Relaxed structures from a DFT study of interstitial H near the interface of nitrided SiO2 on 4H-SiC(11-20)

They can include metastable forms and reference structures, such as a clean host or a free molecule. Learned potentials proposed many of the starting structures, and made any amorphous part.

A periodic cell (C68H5N12O60Si107, charge +1), relaxed in r2SCAN:
252
Lattice="10.6618 0 0 0 10.0772 0 0.2082 1.0451 27.3764" pbc="T T T"
C 2.719 2.106 0.549
Si 2.636 0.139 0.592
Si 0.94 2.763 0.617
Si 8.004 0.399 0.71
Si 9.841 5.426 0.665
Si 6.189 7.816 0.7
C 6.291 9.689 0.691
Si 6.254 2.852 0.771
N 0.897 4.658 0.767
Si 4.58 5.287 0.77
Si 0.918 7.844 0.769
N 0.993 9.598 0.842
N 7.841 2.153 0.893
N 6.199 4.606 0.883
N 4.612 7.035 0.899
N 9.986 7.144 0.894
C 0.028 2.133 2.118
C 8.929 4.664 2.108
C 7.191 7.173 2.147
C 3.61 9.655 2.123
C 8.949 9.707 2.149
Si 0.062 0.228 2.17
Si 5.369 0.261 2.194
C 5.337 2.146 2.232
Si 3.575 2.735 2.202
Si 8.888 2.77 2.165
C 3.578 4.638 2.215
Si 7.144 5.288 2.192
C 1.863 7.158 2.216
Si 3.645 7.755 2.207
Si 8.957 7.813 2.19
Si 1.85 5.298 2.262
Si 2.711 0.216 3.712
Si 8.056 0.25 3.734
C 2.683 2.116 3.718
C 8.055 2.154 3.739
Si 0.912 2.743 3.723
C 0.913 4.639 3.72
C 6.28 4.659 3.749
Si 9.804 5.293 3.727
C 9.817 7.189 3.743
Si 6.287 7.801 3.735
C 0.927 9.691 3.732
C 6.275 9.693 3.721
Si 6.259 2.765 3.759
Si 4.493 5.276 3.768
C 4.506 7.174 3.761
Si 0.942 7.801 3.761
Si 0.048 0.24 5.285
Si 5.384 0.239 5.272
C 5.371 2.135 5.279
C 10.7 2.135 5.263
Si 3.591 2.749 5.277
Si 8.927 2.762 5.287
C 3.593 4.64 5.281
C 8.929 4.653 5.261
Si 1.818 5.275 5.285
Si 7.153 5.285 5.29
C 1.829 7.171 5.28
C 7.163 7.179 5.27
Si 3.61 7.798 5.292
Si 8.935 7.803 5.29
C 3.603 9.685 5.258
C 8.933 9.691 5.27
C 2.706 2.133 6.813
C 8.038 2.139 6.819
Si 0.93 2.756 6.816
Si 6.26 2.761 6.823
C 0.929 4.645 6.809
C 6.263 4.65 6.818
Si 4.486 5.277 6.828
Si 9.818 5.282 6.816
C 4.492 7.173 6.822
C 9.824 7.175 6.815
Si 0.938 7.798 6.824
Si 6.268 7.8 6.815
C 0.936 9.686 6.819
C 6.266 9.688 6.806
Si 2.712 10.316 6.816
Si 8.043 10.321 6.819
C 5.37 2.137 8.348
C 10.703 2.133 8.349
C 8.928 4.647 8.349
C 1.828 7.172 8.347
C 7.16 7.175 8.341
Si 5.377 10.32 8.35
Si 3.594 2.758 8.365
Si 8.926 2.758 8.367
C 3.595 4.647 8.355
Si 1.82 5.278 8.358
Si 7.153 5.282 8.36
Si 3.604 7.799 8.366
Si 8.935 7.798 8.357
C 3.599 9.688 8.352
C 8.933 9.687 8.352
Si 10.709 10.316 8.371
C 2.702 2.134 9.906
C 8.033 2.135 9.902
Si 0.923 2.753 9.901
Si 6.256 2.763 9.89
C 0.928 4.642 9.887
C 6.263 4.651 9.89
Si 4.488 5.281 9.896
Si 9.813 5.274 9.898
C 4.499 7.177 9.897
C 9.828 7.17 9.882
Si 0.945 7.794 9.891
Si 6.276 7.801 9.885
C 0.937 9.683 9.915
C 6.268 9.688 9.874
Si 2.713 10.316 9.908
Si 8.046 10.318 9.899
C 5.372 2.147 11.416
C 10.695 2.128 11.434
C 8.914 4.639 11.438
C 3.609 4.655 11.428
Si 1.823 5.266 11.426
Si 7.141 5.285 11.435
C 1.839 7.173 11.408
C 7.168 7.181 11.41
Si 3.62 7.798 11.447
Si 8.954 7.798 11.424
C 3.602 9.695 11.449
C 8.931 9.69 11.435
Si 5.389 10.322 11.412
Si 8.911 2.745 11.46
Si 3.583 2.764 11.455
Si 10.708 10.307 11.474
C 6.283 9.691 12.947
C 2.657 2.143 13.033
C 8.01 2.125 13.034
Si 0.881 2.72 13.008
Si 6.242 2.77 12.978
C 0.921 4.624 12.969
C 6.256 4.659 13.009
Si 4.471 5.289 12.995
Si 9.834 5.282 12.955
C 4.543 7.171 13.009
C 9.878 7.169 12.952
Si 0.985 7.787 12.97
Si 6.309 7.796 12.973
Si 2.696 10.335 13.003
Si 8.06 10.297 13.008
C 0.941 9.675 13.07
N 2.004 7.103 14.232
N 10.565 2.002 14.318
N 5.214 2.14 14.251
N 3.482 4.623 14.306
N 7.313 7.136 14.27
N 9 9.577 14.342
Si 1.872 5.369 14.408
Si 8.925 7.815 14.435
Si 5.338 10.454 14.37
Si 8.982 2.763 14.535
Si 3.634 2.871 14.468
C 8.988 4.666 14.539
Si 7.23 5.376 14.462
Si 3.579 7.819 14.477
C 3.64 9.685 14.478
Si 10.59 10.326 14.56
H 3.13 10.04 15.384
O 6.341 10.111 15.577
O 0.907 5.149 15.723
O 9.634 7.106 15.743
H 8.4 2.266 15.8
O 6.449 4.919 15.801
Si 9.968 5.495 15.912
O 4.174 7.311 15.9
O 3.133 2.515 15.993
O 0.436 9.884 16.07
O 4.145 4.672 17.125
Si 5.729 5.038 17.226
Si 6.387 10.005 17.16
Si 3.325 3.311 17.413
O 9.523 5.043 17.402
Si 4.631 7.584 17.424
O 5.128 9.109 17.62
O 7.768 9.323 17.579
Si 0.524 9.959 17.704
O 6.406 1.399 17.776
O 5.834 6.554 17.761
O 0.374 1.432 18.107
O 1.889 3.566 18.081
O 6.398 3.988 18.248
O 1.949 9.427 18.257
O 4.21 2.491 18.507
O 3.417 7.322 18.458
O 10.076 9.129 18.563
Si 5.819 2.553 18.711
Si 0.927 2.645 19
Si 9.857 5.004 18.981
Si 8.521 9.267 18.999
O 0.419 6.026 19.308
Si 2.734 8.496 19.33
O 10.305 3.52 19.44
O 7.884 8.008 19.787
O 8.603 5.47 19.906
O 8.259 10.572 19.938
O 3.93 9.304 20.057
O 6.294 2.314 20.223
O 1.79 2.126 20.264
O 1.774 7.897 20.493
Si 0.652 6.771 20.729
Si 8.423 6.849 20.757
Si 7.197 1.186 20.953
O 9.891 7.375 21.235
Si 4.551 9.77 21.465
O 6.138 10.128 21.456
Si 2.338 1.81 21.73
O 3.74 1.032 21.84
O 1.039 5.694 21.89
O 7.45 6.621 22.024
O 8.047 1.94 22.119
O 1.175 0.941 22.469
O 4.28 8.58 22.534
O 2.619 3.151 22.608
O 9.674 4.102 22.637
O 6.99 4.203 22.924
Si 8.314 3.262 23.019
Si 0.176 5.138 23.142
Si 6.823 5.78 23.266
O 5.288 6.29 23.545
Si 4.918 7.864 23.823
O 10.183 6.354 23.962
O 6.361 8.527 24.065
Si 1.008 10.823 24.06
Si 2.298 3.37 24.172
O 1.187 4.527 24.248
O 10.118 10.714 24.429
O 1.864 9.553 24.544
O 8.569 2.787 24.56
O 7.674 5.971 24.651
O 1.648 2.035 24.816
O 8.87 8.256 25.025
O 7.543 10.521 25.023
O 3.583 3.739 25.075
Si 9.076 6.658 25.068
O 3.976 8.175 25.127
Si 8.879 1.332 25.178
Si 7.414 8.931 25.187
Si 2.829 9.131 25.76
O 9.535 6.129 26.549
Si 4.034 3.978 26.597
O 6.912 8.387 26.623
O 3.375 10.441 26.618
H 0.403 3.605 26.742
O 9.166 1.322 26.77
O 5.585 3.483 26.815
O 1.872 8.31 26.806
O 4.052 5.611 26.86
H 5.962 11.078 27.174
H 1.612 6.055 27.318

A periodic cell (C68H5N12O60Si107, charge +1), relaxed in r2SCAN:
252
Lattice="10.6618 0 0 0 10.0772 0 0.2082 1.0451 27.3764" pbc="T T T"
Si 2.638 0.167 0.593
C 2.723 2.132 0.554
Si 0.953 2.867 0.641
Si 8.02 0.411 0.714
Si 6.195 7.826 0.718
C 6.306 9.702 0.696
Si 6.256 2.855 0.79
N 0.876 4.645 0.844
Si 4.589 5.294 0.771
Si 9.984 5.396 0.797
Si 0.947 7.843 0.761
N 1.003 9.603 0.842
N 7.869 2.186 0.874
N 6.222 4.612 0.886
N 4.625 7.045 0.9
N 10.002 7.123 0.87
C 0.042 2.129 2.13
C 8.926 4.663 2.136
C 3.619 9.663 2.122
C 8.962 9.707 2.144
Si 0.079 0.237 2.171
Si 5.376 0.265 2.202
C 5.35 2.148 2.244
Si 3.583 2.746 2.203
Si 8.913 2.768 2.19
C 3.59 4.644 2.213
Si 1.834 5.278 2.213
Si 7.152 5.292 2.209
C 1.872 7.156 2.212
C 7.203 7.176 2.151
Si 3.647 7.758 2.208
Si 8.969 7.808 2.182
Si 2.722 0.222 3.713
Si 8.068 0.247 3.738
C 2.696 2.121 3.723
C 8.062 2.15 3.746
Si 0.923 2.753 3.729
C 0.938 4.647 3.743
Si 9.828 5.29 3.75
C 9.831 7.189 3.738
Si 6.295 7.804 3.74
C 0.94 9.69 3.735
C 6.286 9.694 3.725
Si 6.269 2.769 3.769
C 6.284 4.663 3.758
Si 4.494 5.279 3.767
C 4.515 7.178 3.762
Si 0.96 7.8 3.757
Si 0.062 0.242 5.286
Si 5.394 0.242 5.277
C 0.051 2.136 5.272
C 5.382 2.138 5.287
Si 3.601 2.754 5.28
Si 8.94 2.762 5.294
C 3.606 4.644 5.288
C 8.939 4.653 5.274
Si 1.83 5.277 5.292
Si 7.163 5.288 5.297
C 1.841 7.174 5.284
C 7.176 7.181 5.273
Si 3.62 7.801 5.294
Si 8.949 7.805 5.288
C 3.615 9.689 5.261
C 8.947 9.692 5.273
C 2.718 2.136 6.818
C 8.05 2.14 6.825
Si 0.943 2.76 6.822
Si 6.272 2.764 6.829
C 0.943 4.648 6.821
C 6.276 4.653 6.825
Si 4.498 5.28 6.831
Si 9.832 5.284 6.824
C 4.505 7.177 6.826
C 9.837 7.177 6.816
Si 0.952 7.8 6.825
Si 6.281 7.803 6.819
C 0.949 9.689 6.823
C 6.279 9.691 6.81
Si 2.724 10.32 6.818
Si 8.056 10.323 6.822
C 7.173 7.178 8.345
C 5.383 2.14 8.354
C 10.716 2.136 8.357
Si 3.607 2.762 8.369
Si 8.94 2.761 8.371
C 8.941 4.65 8.356
C 3.609 4.651 8.36
Si 1.833 5.281 8.363
Si 7.167 5.285 8.364
C 1.841 7.176 8.351
Si 3.617 7.802 8.368
Si 8.949 7.801 8.358
C 3.612 9.692 8.357
C 8.947 9.69 8.355
Si 5.39 10.323 8.353
Si 10.723 10.32 8.374
C 2.716 2.138 9.911
C 8.047 2.138 9.908
Si 0.936 2.756 9.906
Si 6.27 2.766 9.894
C 0.942 4.645 9.895
C 6.276 4.655 9.896
Si 4.502 5.284 9.9
Si 9.827 5.278 9.902
C 4.513 7.181 9.902
C 9.842 7.173 9.886
Si 0.959 7.797 9.893
Si 6.29 7.804 9.887
C 0.951 9.687 9.919
C 6.282 9.691 9.878
Si 2.727 10.319 9.911
Si 8.059 10.321 9.901
C 10.709 2.131 11.44
C 5.386 2.151 11.422
C 8.928 4.643 11.443
C 3.623 4.66 11.434
Si 1.837 5.27 11.43
Si 7.155 5.289 11.438
C 1.854 7.177 11.413
C 7.182 7.185 11.414
Si 8.969 7.802 11.426
C 8.945 9.694 11.44
Si 5.403 10.326 11.415
Si 8.925 2.749 11.463
Si 3.597 2.768 11.458
Si 3.634 7.802 11.45
C 3.616 9.699 11.454
Si 10.722 10.311 11.476
C 2.671 2.147 13.038
C 8.024 2.128 13.039
Si 0.896 2.724 13.011
Si 6.256 2.774 12.98
C 0.936 4.628 12.974
C 6.271 4.664 13.014
Si 4.486 5.293 12.998
Si 9.849 5.286 12.957
C 4.558 7.175 13.014
C 9.893 7.173 12.955
Si 1 7.791 12.973
Si 6.323 7.801 12.975
C 6.298 9.695 12.951
Si 2.71 10.34 13.006
Si 8.075 10.301 13.011
C 0.956 9.679 13.074
N 2.019 7.108 14.237
N 10.58 2.007 14.323
N 5.229 2.145 14.256
N 3.497 4.628 14.312
N 7.328 7.141 14.274
N 9.015 9.582 14.347
Si 1.887 5.373 14.41
Si 8.941 7.819 14.437
Si 5.352 10.459 14.372
Si 8.996 2.767 14.537
Si 3.648 2.876 14.47
C 9.002 4.67 14.542
Si 7.246 5.382 14.463
Si 3.594 7.824 14.48
C 3.655 9.69 14.482
Si 10.604 10.331 14.56
H 3.145 10.046 15.388
O 6.354 10.12 15.582
O 0.924 5.154 15.728
O 9.648 7.111 15.748
H 8.415 2.273 15.805
O 6.466 4.928 15.805
Si 9.984 5.5 15.91
O 4.188 7.321 15.907
O 3.152 2.521 15.998
O 0.452 9.894 16.075
O 4.162 4.683 17.13
Si 5.746 5.048 17.227
Si 6.405 10.014 17.162
Si 3.344 3.321 17.413
O 9.543 5.045 17.403
Si 4.648 7.593 17.429
O 5.149 9.116 17.631
O 7.789 9.333 17.58
Si 0.544 9.972 17.705
O 6.427 1.405 17.787
O 5.85 6.563 17.768
O 0.391 1.443 18.117
O 1.908 3.578 18.083
O 6.418 3.999 18.25
O 1.971 9.444 18.26
O 4.23 2.502 18.511
O 3.436 7.335 18.468
O 10.099 9.138 18.568
Si 5.839 2.565 18.713
Si 0.951 2.656 19.003
Si 9.878 5.011 18.978
Si 8.544 9.28 18.997
O 0.433 6.042 19.31
Si 2.754 8.514 19.332
O 10.332 3.533 19.453
O 7.908 8.022 19.789
O 8.619 5.476 19.901
O 8.283 10.584 19.94
O 3.949 9.32 20.064
O 6.32 2.333 20.227
O 1.821 2.142 20.266
O 1.786 7.919 20.495
Si 0.67 6.788 20.727
Si 8.441 6.853 20.747
Si 7.223 1.202 20.949
O 9.904 7.371 21.252
Si 4.576 9.787 21.468
O 6.162 10.149 21.46
Si 2.36 1.827 21.735
O 3.759 1.043 21.853
O 1.069 5.715 21.892
O 7.461 6.619 22.014
O 8.081 1.956 22.115
O 1.185 0.967 22.465
O 4.324 8.592 22.535
O 2.644 3.165 22.616
O 9.669 4.161 22.645
O 6.991 4.197 22.924
Si 8.333 3.277 23.015
Si 0.215 5.151 23.139
Si 6.815 5.775 23.237
O 5.301 6.3 23.549
Si 4.949 7.884 23.833
O 10.255 6.382 23.997
O 6.419 8.505 24.062
Si 1.035 10.835 24.057
Si 2.325 3.377 24.184
O 1.2 4.524 24.245
O 10.142 10.715 24.428
O 1.912 9.573 24.516
O 8.604 2.807 24.559
O 7.706 5.961 24.618
O 1.66 2.047 24.819
Si 9.075 6.698 24.989
O 7.569 10.536 25.004
O 3.607 3.746 25.08
O 4.026 8.224 25.133
O 8.899 8.272 25.084
Si 8.909 1.345 25.177
Si 7.422 8.957 25.209
Si 2.859 9.169 25.76
Si 4.044 3.997 26.61
O 9.407 6.018 26.584
O 6.922 8.405 26.631
O 3.397 10.487 26.609
H 8.923 5.17 26.68
O 9.176 1.334 26.766
O 5.599 3.481 26.827
H 0.401 3.631 26.781
O 4.115 5.626 26.837
O 1.891 8.361 26.783
H 5.967 11.091 27.185

A periodic cell (C68H5N12O60Si107, charge -1), relaxed in r2SCAN:
252
Lattice="10.6618 0 0 0 10.0772 0 0.2082 1.0451 27.3764" pbc="T T T"
Si 2.629 0.177 0.596
C 2.713 2.138 0.565
Si 0.935 2.889 0.631
Si 8.015 0.401 0.728
Si 9.899 5.366 0.661
Si 6.208 7.811 0.688
C 6.302 9.689 0.704
Si 6.262 2.858 0.777
Si 4.583 5.292 0.779
Si 0.929 7.837 0.769
N 7.841 2.148 0.925
N 0.852 4.644 0.856
N 6.196 4.604 0.916
N 4.626 7.041 0.91
N 10.007 7.131 0.902
N 1.002 9.606 0.858
C 0.031 2.128 2.136
C 3.612 9.661 2.132
Si 0.067 0.24 2.168
Si 5.37 0.264 2.194
C 5.338 2.147 2.247
Si 3.573 2.749 2.198
Si 8.901 2.782 2.18
C 3.568 4.646 2.223
C 8.925 4.666 2.159
Si 1.8 5.274 2.195
Si 7.161 5.284 2.199
C 1.867 7.155 2.229
C 7.2 7.171 2.154
Si 3.64 7.754 2.202
Si 8.977 7.794 2.173
C 8.956 9.698 2.166
Si 2.712 0.22 3.708
Si 8.062 0.247 3.733
C 2.685 2.12 3.73
Si 0.908 2.754 3.719
Si 9.81 5.282 3.731
Si 6.293 7.798 3.725
C 0.931 9.688 3.745
C 6.279 9.691 3.731
C 8.053 2.149 3.759
Si 6.261 2.768 3.76
C 0.924 4.645 3.754
C 6.272 4.662 3.767
Si 4.483 5.276 3.759
C 4.51 7.177 3.769
C 9.823 7.184 3.756
Si 0.95 7.793 3.754
Si 0.052 0.24 5.281
Si 5.386 0.239 5.269
C 0.041 2.134 5.28
C 5.371 2.135 5.293
Si 3.59 2.752 5.273
Si 8.929 2.763 5.29
C 3.594 4.642 5.295
C 8.929 4.652 5.286
Si 1.817 5.273 5.284
Si 7.154 5.283 5.29
C 1.834 7.171 5.294
C 7.167 7.178 5.279
Si 3.612 7.797 5.287
Si 8.942 7.8 5.284
C 3.606 9.687 5.268
C 8.937 9.689 5.284
C 2.707 2.134 6.824
C 8.038 2.138 6.835
Si 0.93 2.758 6.816
Si 6.26 2.762 6.823
C 0.932 4.646 6.829
C 6.264 4.651 6.832
Si 4.487 5.277 6.825
Si 9.82 5.281 6.819
C 4.496 7.174 6.832
C 9.828 7.175 6.827
Si 0.942 7.797 6.822
Si 6.272 7.8 6.811
C 0.939 9.687 6.831
C 6.269 9.688 6.816
Si 2.714 10.317 6.813
Si 8.047 10.32 6.818
Si 5.38 10.321 8.348
C 5.371 2.138 8.359
C 10.705 2.134 8.363
Si 3.595 2.76 8.364
Si 8.927 2.759 8.369
C 3.597 4.649 8.366
C 8.93 4.648 8.364
Si 1.821 5.278 8.36
Si 7.155 5.283 8.361
C 1.831 7.174 8.359
C 7.163 7.176 8.35
Si 3.607 7.8 8.363
Si 8.939 7.798 8.356
C 3.602 9.69 8.362
C 8.936 9.688 8.363
Si 10.712 10.318 8.371
C 2.703 2.136 9.916
C 8.034 2.137 9.914
Si 0.923 2.755 9.904
Si 6.257 2.764 9.892
C 0.93 4.644 9.901
C 6.264 4.653 9.901
Si 4.489 5.282 9.897
Si 9.815 5.276 9.901
C 4.502 7.179 9.905
C 9.832 7.171 9.892
Si 0.948 7.795 9.892
Si 6.279 7.802 9.884
C 0.939 9.685 9.925
C 6.27 9.69 9.882
Si 2.715 10.317 9.909
Si 8.049 10.319 9.9
C 5.373 2.149 11.425
C 10.696 2.131 11.444
C 8.915 4.642 11.448
C 3.61 4.658 11.437
Si 1.824 5.269 11.431
Si 7.142 5.287 11.438
C 1.842 7.176 11.418
C 7.171 7.184 11.417
Si 3.623 7.801 11.447
Si 8.958 7.801 11.426
C 8.933 9.693 11.444
Si 5.391 10.324 11.413
Si 8.911 2.748 11.464
Si 3.584 2.766 11.457
C 3.603 9.698 11.457
Si 10.711 10.31 11.477
C 2.658 2.146 13.042
C 8.01 2.127 13.043
Si 0.882 2.723 13.012
Si 6.241 2.772 12.982
C 0.922 4.628 12.979
C 6.256 4.662 13.017
Si 4.471 5.291 12.998
Si 9.835 5.285 12.959
C 4.545 7.174 13.01
C 9.881 7.173 12.959
Si 0.989 7.79 12.976
Si 6.311 7.798 12.974
C 6.285 9.694 12.953
Si 2.699 10.339 13.008
Si 8.063 10.3 13.012
C 0.944 9.679 13.08
N 2.007 7.108 14.243
N 10.565 2.007 14.326
N 5.215 2.145 14.259
N 3.48 4.629 14.314
N 7.314 7.139 14.275
N 9.004 9.581 14.349
Si 1.869 5.373 14.417
Si 8.928 7.819 14.438
Si 5.343 10.458 14.375
Si 8.982 2.768 14.539
Si 3.633 2.876 14.475
C 8.988 4.67 14.541
Si 7.232 5.378 14.466
Si 3.586 7.822 14.476
C 3.645 9.688 14.484
Si 10.593 10.331 14.569
H 3.135 10.04 15.391
O 6.354 10.122 15.577
O 0.899 5.157 15.732
O 9.634 7.113 15.747
H 8.403 2.275 15.807
O 6.46 4.917 15.809
Si 9.957 5.499 15.922
O 4.204 7.314 15.888
O 3.134 2.526 16.001
O 0.441 9.902 16.081
O 4.158 4.68 17.123
Si 5.741 5.042 17.236
Si 6.402 10.023 17.163
Si 3.33 3.325 17.422
O 9.476 5.047 17.397
Si 4.648 7.592 17.416
O 5.145 9.116 17.608
O 7.787 9.359 17.585
Si 0.538 9.986 17.72
O 6.399 1.422 17.763
O 5.85 6.562 17.756
O 0.411 1.463 18.109
O 1.902 3.598 18.089
O 6.402 3.995 18.263
O 1.96 9.432 18.256
O 3.42 7.326 18.423
O 4.212 2.502 18.511
O 10.081 9.173 18.572
Si 5.821 2.559 18.728
Si 0.94 2.68 19.02
Si 9.84 5.039 18.98
Si 8.526 9.292 19.021
O 0.398 6.084 19.222
Si 2.748 8.49 19.324
O 10.308 3.555 19.417
O 7.886 8.019 19.767
O 8.62 5.504 19.943
O 3.949 9.279 20.046
O 8.254 10.595 19.955
O 6.286 2.308 20.232
O 1.799 2.163 20.28
O 1.801 7.871 20.474
Si 0.644 6.772 20.681
Si 8.435 6.899 20.797
Si 7.177 1.179 20.988
O 9.923 7.458 21.168
O 6.125 10.101 21.429
Si 4.543 9.735 21.477
O 3.735 1.011 21.81
Si 2.349 1.824 21.753
O 0.986 5.609 21.752
O 7.463 6.722 22.047
O 7.962 1.919 22.182
O 1.184 0.962 22.478
O 9.863 3.758 22.529
O 4.282 8.544 22.533
O 2.671 3.156 22.619
Si 8.397 3.233 23.049
O 7.211 4.33 22.982
Si 10.801 5.019 23.021
Si 6.994 5.9 23.408
O 9.805 6.079 23.623
O 5.39 6.321 23.599
Si 4.967 7.878 23.849
O 6.362 8.638 24.045
Si 1.022 10.868 24.08
Si 2.302 3.436 24.174
O 1.219 4.617 24.163
O 10.142 10.734 24.446
O 1.931 9.632 24.546
O 8.604 2.78 24.598
O 1.621 2.112 24.807
O 7.735 6.218 24.785
O 8.943 8.343 24.965
O 3.582 3.772 25.088
Si 9.414 6.75 25.123
O 4.014 8.224 25.136
O 7.559 10.525 25.077
Si 8.897 1.321 25.217
Si 7.469 8.905 25.172
H 0.196 7.094 25.369
Si 2.873 9.184 25.773
Si 4.033 4.004 26.615
O 6.933 8.395 26.617
O 3.41 10.516 26.617
O 9.315 6.037 26.693
O 9.198 1.326 26.807
O 5.582 3.478 26.834
H 0.403 3.612 26.776
O 1.946 8.387 26.831
O 4.101 5.628 26.854
H 5.98 11.079 27.183
